Relaxed structures from a DFT study of a vacancy of O next to interstitial H in Si2N2O (Cmc21)

They can include metastable forms, forms that only their symmetry keeps from distorting, and reference structures, such as a clean host or a free molecule. Many lattices were held, and may come from another functional. Learned potentials proposed many of the starting structures, and made any amorphous part.

A supercell with the defect (1 H, 32 N, 15 O and 32 Si atoms, charge -2, net moment 1 μB), relaxed in r2SCAN:
80
Lattice="8.8847 5.501 0 4.4423 -8.2515 4.8559 4.4423 2.7505 -9.7118" pbc="T T T"
Si 7.299 -0.804 -7.292
Si 5.982 1.929 -7.3
Si 11.766 1.926 -7.273
Si 10.472 4.666 -7.274
O 4.386 1.701 -7.034
O 8.89 4.339 -7.048
N 6.907 0.696 -6.518
N 10.851 0.685 -6.51
N 6.392 3.429 -6.535
N 11.395 3.43 -6.513
N 15.294 3.439 -6.538
N 10.821 6.18 -6.528
Si 6.043 -1.908 -4.861
Si 11.72 -1.933 -4.856
Si 7.344 0.85 -4.855
Si 5.982 3.579 -4.871
Si 10.52 0.859 -4.81
Si 16.181 0.859 -4.844
Si 11.807 3.539 -4.818
Si 10.457 6.296 -4.848
O 13.306 -1.64 -4.654
O 13.365 4.003 -4.679
O 8.886 -4.368 -4.609
O 8.918 1.21 -4.631
N 11.378 -3.454 -4.108
N 6.397 -3.398 -4.111
N 6.98 -0.662 -4.102
N 10.771 -0.711 -4.114
N 15.793 -0.668 -4.111
N 11.535 2.023 -4.089
N 6.385 2.08 -4.102
N 10.851 4.794 -4.104
H 12.895 0.274 -2.87
Si 11.755 -3.581 -2.435
Si 5.682 -3.501 -2.438
Si 7.314 -0.839 -2.417
Si 10.459 -0.794 -2.414
Si 16.113 -0.765 -2.424
Si 12.296 1.633 -2.4
Si 6.02 1.928 -2.428
Si 10.523 4.594 -2.418
O 8.883 -1.177 -2.159
O 4.438 1.617 -2.2
O 8.908 4.327 -2.213
N 6.745 -4.786 -1.687
N 11.377 -2.079 -1.68
N 6.345 -2.028 -1.66
N 1.939 0.669 -1.688
N 6.954 0.696 -1.673
N 10.806 0.699 -1.682
N 6.394 3.438 -1.674
N 11.49 3.415 -1.698
Si 2.898 -1.955 -0.05
Si 7.23 -4.66 -0.045
Si 5.989 -1.912 0.004
Si 11.741 -1.923 -0.008
Si 1.571 0.795 -0.014
Si 7.325 0.827 0.006
Si 10.47 0.844 -0.038
Si 6.005 3.579 -0.003
O 8.835 -4.374 0.156
O 13.32 -1.653 0.259
O 8.889 1.154 0.273
O 4.439 -1.559 0.354
N 6.913 -6.18 0.746
N 1.931 -0.709 0.743
N 6.393 -3.409 0.779
N 11.344 -3.432 0.757
N 6.945 -0.677 0.764
N 10.838 -0.674 0.751
N 6.389 2.071 0.758
N 11.361 2.078 0.769
Si 7.292 -6.333 2.418
Si 6.012 -3.556 2.442
Si 11.78 -3.577 2.424
Si 10.478 -0.818 2.423
O 4.434 -3.861 2.686
O 8.904 -1.151 2.665
N 6.913 -4.829 3.18
N 11.404 -2.066 3.176

A supercell with the defect (1 H, 32 N, 15 O and 32 Si atoms, charge -2, net moment 1 μB), relaxed in HSE06:
80
Lattice="8.8847 5.501 0 4.4423 -8.2515 4.8559 4.4423 2.7505 -9.7118" pbc="T T T"
Si 7.299 -0.803 -7.29
Si 5.985 1.93 -7.3
Si 11.763 1.928 -7.272
Si 10.473 4.669 -7.273
O 8.889 4.359 -7.059
O 4.388 1.714 -7.047
N 6.898 0.692 -6.513
N 10.862 0.681 -6.505
N 6.402 3.426 -6.531
N 11.382 3.427 -6.508
N 15.307 3.435 -6.531
N 10.833 6.179 -6.524
Si 6.045 -1.912 -4.858
Si 11.719 -1.935 -4.854
Si 7.342 0.847 -4.853
Si 5.984 3.577 -4.87
Si 10.522 0.857 -4.809
Si 16.179 0.857 -4.843
Si 11.805 3.537 -4.818
Si 10.458 6.296 -4.847
O 13.307 -1.655 -4.661
O 13.365 3.985 -4.691
O 8.886 -4.386 -4.622
O 8.918 1.192 -4.639
N 11.367 -3.451 -4.103
N 6.407 -3.397 -4.105
N 6.968 -0.659 -4.097
N 10.781 -0.709 -4.11
N 15.785 -0.666 -4.108
N 11.526 2.027 -4.085
N 6.397 2.083 -4.098
N 10.862 4.799 -4.101
H 12.889 0.285 -2.872
Si 11.752 -3.578 -2.433
Si 5.682 -3.499 -2.436
Si 7.311 -0.837 -2.414
Si 10.463 -0.79 -2.412
Si 16.114 -0.763 -2.424
Si 12.288 1.641 -2.401
Si 6.022 1.931 -2.427
Si 10.525 4.596 -2.418
O 8.883 -1.154 -2.168
O 4.438 1.635 -2.213
O 8.908 4.346 -2.225
N 6.737 -4.789 -1.683
N 11.365 -2.081 -1.675
N 6.354 -2.033 -1.657
N 1.952 0.664 -1.684
N 6.941 0.693 -1.668
N 10.82 0.698 -1.675
N 6.404 3.435 -1.669
N 11.48 3.408 -1.697
Si 2.897 -1.96 -0.051
Si 7.228 -4.662 -0.044
Si 5.989 -1.916 0.005
Si 11.738 -1.925 -0.007
Si 1.574 0.792 -0.013
Si 7.321 0.824 0.008
Si 10.471 0.842 -0.035
Si 6.007 3.578 -0.001
O 8.835 -4.392 0.147
O 13.32 -1.669 0.248
O 4.439 -1.573 0.347
O 8.887 1.135 0.264
N 6.902 -6.176 0.75
N 1.942 -0.708 0.746
N 6.405 -3.407 0.784
N 11.334 -3.429 0.761
N 6.933 -0.675 0.769
N 10.848 -0.672 0.756
N 6.399 2.075 0.762
N 11.349 2.081 0.775
Si 7.291 -6.331 2.418
Si 6.015 -3.554 2.444
Si 11.777 -3.575 2.425
Si 10.479 -0.816 2.425
O 4.436 -3.845 2.675
O 8.902 -1.132 2.654
N 6.903 -4.832 3.185
N 11.392 -2.069 3.181

A supercell with the defect (1 H, 32 N, 15 O and 32 Si atoms, charge -2, net moment 1 μB), relaxed in PBEsol:
80
Lattice="8.8847 5.501 0 4.4423 -8.2515 4.8559 4.4423 2.7505 -9.7118" pbc="T T T"
Si 7.302 -0.813 -7.285
Si 5.974 1.92 -7.306
Si 11.771 1.918 -7.278
Si 10.468 4.658 -7.28
O 4.38 1.678 -7.014
O 8.891 4.298 -7.033
N 6.914 0.695 -6.523
N 10.831 0.689 -6.517
N 6.378 3.428 -6.546
N 11.415 3.433 -6.527
N 15.276 3.435 -6.538
N 10.8 6.181 -6.536
Si 6.032 -1.912 -4.853
Si 11.724 -1.931 -4.857
Si 7.343 0.849 -4.855
Si 5.974 3.58 -4.877
Si 10.449 6.303 -4.851
Si 10.51 0.867 -4.817
Si 16.176 0.865 -4.841
Si 11.81 3.551 -4.83
O 13.361 4.046 -4.663
O 8.883 -4.335 -4.583
O 13.307 -1.612 -4.63
O 8.912 1.238 -4.611
N 11.391 -3.46 -4.116
N 6.353 -3.414 -4.106
N 7 -0.674 -4.108
N 10.764 -0.707 -4.122
N 15.81 -0.674 -4.12
N 11.534 2.033 -4.101
N 6.364 2.073 -4.111
N 10.832 4.792 -4.114
H 12.899 0.297 -2.887
Si 11.761 -3.59 -2.439
Si 5.646 -3.5 -2.414
Si 7.331 -0.843 -2.418
Si 10.48 -0.786 -2.415
Si 16.108 -0.767 -2.426
Si 12.272 1.676 -2.418
Si 6.014 1.92 -2.43
Si 10.519 4.58 -2.424
O 4.436 1.578 -2.178
O 8.908 4.282 -2.197
O 8.904 -1.178 -2.133
N 6.733 -4.786 -1.692
N 11.402 -2.076 -1.689
N 6.346 -2.026 -1.668
N 1.924 0.658 -1.695
N 6.974 0.7 -1.683
N 10.834 0.717 -1.683
N 6.375 3.44 -1.684
N 11.511 3.395 -1.715
Si 2.915 -1.955 -0.053
Si 7.225 -4.657 -0.049
Si 5.982 -1.911 -0.002
Si 11.744 -1.921 -0.009
Si 1.562 0.795 -0.015
Si 7.333 0.829 0.001
Si 10.474 0.85 -0.035
Si 6.002 3.581 -0.006
O 8.829 -4.344 0.162
O 13.318 -1.617 0.288
O 8.895 1.19 0.283
O 4.441 -1.506 0.377
N 6.928 -6.184 0.739
N 11.356 -3.438 0.747
N 1.913 -0.723 0.729
N 10.818 -0.678 0.744
N 6.377 2.066 0.747
N 6.376 -3.411 0.779
N 6.965 -0.683 0.753
N 11.388 2.073 0.767
Si 7.295 -6.344 2.417
Si 6.006 -3.563 2.444
Si 11.783 -3.586 2.421
Si 10.473 -0.828 2.424
O 4.433 -3.896 2.717
O 8.903 -1.194 2.685
N 6.925 -4.832 3.175
N 11.423 -2.067 3.17

A supercell with the defect (1 H, 32 N, 15 O and 32 Si atoms, charge -2, net moment 1 μB), relaxed in RPBE:
80
Lattice="8.8847 5.501 0 4.4423 -8.2515 4.8559 4.4423 2.7505 -9.7118" pbc="T T T"
Si 7.307 -0.821 -7.29
Si 5.971 1.914 -7.308
Si 11.778 1.907 -7.278
Si 10.465 4.646 -7.28
O 4.38 1.632 -6.995
O 8.894 4.246 -7.013
N 6.355 3.435 -6.555
N 15.243 3.444 -6.552
N 6.94 0.7 -6.533
N 10.805 0.693 -6.525
N 11.446 3.436 -6.533
N 10.776 6.182 -6.545
Si 6.03 -1.898 -4.859
Si 11.731 -1.922 -4.86
Si 7.351 0.862 -4.858
Si 5.969 3.591 -4.879
Si 10.445 6.308 -4.851
Si 10.508 0.875 -4.814
Si 16.19 0.875 -4.845
Si 11.818 3.553 -4.824
O 8.89 -4.285 -4.564
O 13.308 -1.56 -4.62
O 8.914 1.29 -4.596
O 13.363 4.087 -4.634
N 11.422 -3.465 -4.126
N 6.351 -3.408 -4.122
N 7.025 -0.673 -4.118
N 10.737 -0.714 -4.131
N 15.835 -0.676 -4.129
N 11.564 2.022 -4.107
N 6.341 2.071 -4.12
N 10.806 4.783 -4.123
H 12.872 0.265 -2.843
Si 11.771 -3.597 -2.439
Si 5.654 -3.503 -2.43
Si 7.338 -0.85 -2.421
Si 10.467 -0.798 -2.416
Si 16.114 -0.776 -2.428
Si 12.287 1.642 -2.403
Si 6.011 1.912 -2.431
Si 10.512 4.574 -2.424
O 4.439 1.527 -2.159
O 8.905 4.235 -2.179
O 8.9 -1.246 -2.123
N 6.749 -4.784 -1.699
N 11.428 -2.071 -1.697
N 6.323 -2.017 -1.677
N 1.898 0.667 -1.705
N 7.004 0.706 -1.691
N 10.782 0.721 -1.696
N 6.351 3.445 -1.693
N 11.529 3.408 -1.723
Si 7.23 -4.649 -0.05
Si 2.918 -1.946 -0.06
Si 5.976 -1.9 -0.004
Si 11.751 -1.91 -0.01
Si 1.561 0.804 -0.017
Si 7.34 0.839 0.002
Si 10.464 0.859 -0.039
Si 5.997 3.59 -0.008
O 8.829 -4.289 0.177
O 13.321 -1.564 0.304
O 8.893 1.241 0.311
O 4.44 -1.466 0.383
N 6.957 -6.19 0.73
N 11.382 -3.44 0.739
N 1.89 -0.725 0.72
N 6.988 -0.687 0.746
N 10.794 -0.682 0.735
N 6.351 2.062 0.739
N 6.347 -3.416 0.768
N 11.41 2.069 0.755
Si 7.303 -6.352 2.415
Si 5.999 -3.571 2.443
Si 11.789 -3.593 2.419
Si 10.467 -0.836 2.421
O 4.431 -3.95 2.732
O 8.905 -1.251 2.697
N 6.952 -4.826 3.164
N 11.451 -2.06 3.16
